Relaxed point defects in CdGa2Te4 (I-4)

Each is one defect in a periodic cell, named by the atoms that it adds and removes. Nearby atoms may have rearranged, and its site needn't be the most stable one. Unless it was free, the lattice is the bulk crystal's, which may come from another functional.

One Te vacancy (Cd9Ga18Te35), relaxed in r2SCAN+rVV10:
62
Lattice="0 0 11.789 9.2412 9.2412 -17.6835 -9.2412 9.2412 17.6835" pbc="T T T"
Ga 6.219 9.261 -8.859
Te 4.672 7.585 -7.515
Te 4.679 13.669 -7.463
Ga 6.089 6.108 -5.841
Cd 3.081 9.224 -5.85
Te 7.488 7.619 -4.163
Te 4.801 10.778 -4.228
Ga 3.085 12.309 -2.94
Ga 3.035 6.102 -2.846
Te 4.58 7.836 -1.597
Te 1.55 10.615 -1.618
Te 1.597 16.668 -1.641
Te 1.457 4.467 -1.493
Ga 3.093 9.27 0.026
Ga 3.126 15.314 0.038
Ga 2.494 3.066 0.576
Te 4.61 10.814 1.526
Te 1.68 7.769 1.649
Te 1.705 13.802 1.648
Te 4.414 4.591 1.697
Ga 0.562 3.128 2.504
Ga -0.046 9.263 2.963
Ga 0.036 15.344 2.983
Te -1.124 1.496 3.993
Te 1.654 4.888 4.248
Te -1.561 7.564 4.291
Te 1.524 10.918 4.288
Te -1.525 13.675 4.292
Cd -2.859 3.005 5.672
Cd 3.037 3.107 5.919
Ga 0.004 6.14 5.869
Ga 0.003 12.304 5.92
Te -1.363 16.977 7.442
Te 1.349 1.518 7.53
Te -1.36 4.592 7.496
Te -1.396 10.793 7.549
Te 1.385 13.841 7.535
Te 1.381 7.637 7.55
Ga -3.062 6.105 8.842
Ga -3.117 12.317 8.859
Te -1.619 7.909 10.136
Te -4.692 10.638 10.143
Te -1.48 1.72 10.204
Te -1.593 14.016 10.194
Cd -0.293 18.087 11.546
Cd -6.124 6.16 11.826
Cd -0.077 6.275 11.791
Ga -3.163 9.252 11.787
Cd -0.043 12.291 11.805
Ga -3.02 3.092 11.872
Te -1.786 10.779 13.445
Te -1.566 4.57 13.478
Te -4.495 7.77 13.491
Te -4.498 13.819 13.51
Ga -6.204 9.3 14.83
Te -4.598 4.748 16.036
Te -5.052 10.986 16.491
Cd -3.136 9.286 17.689
Cd -3.133 15.348 17.704
Te -4.762 7.625 19.327
Te -7.639 7.826 21.9
Ga -9.179 9.25 23.481
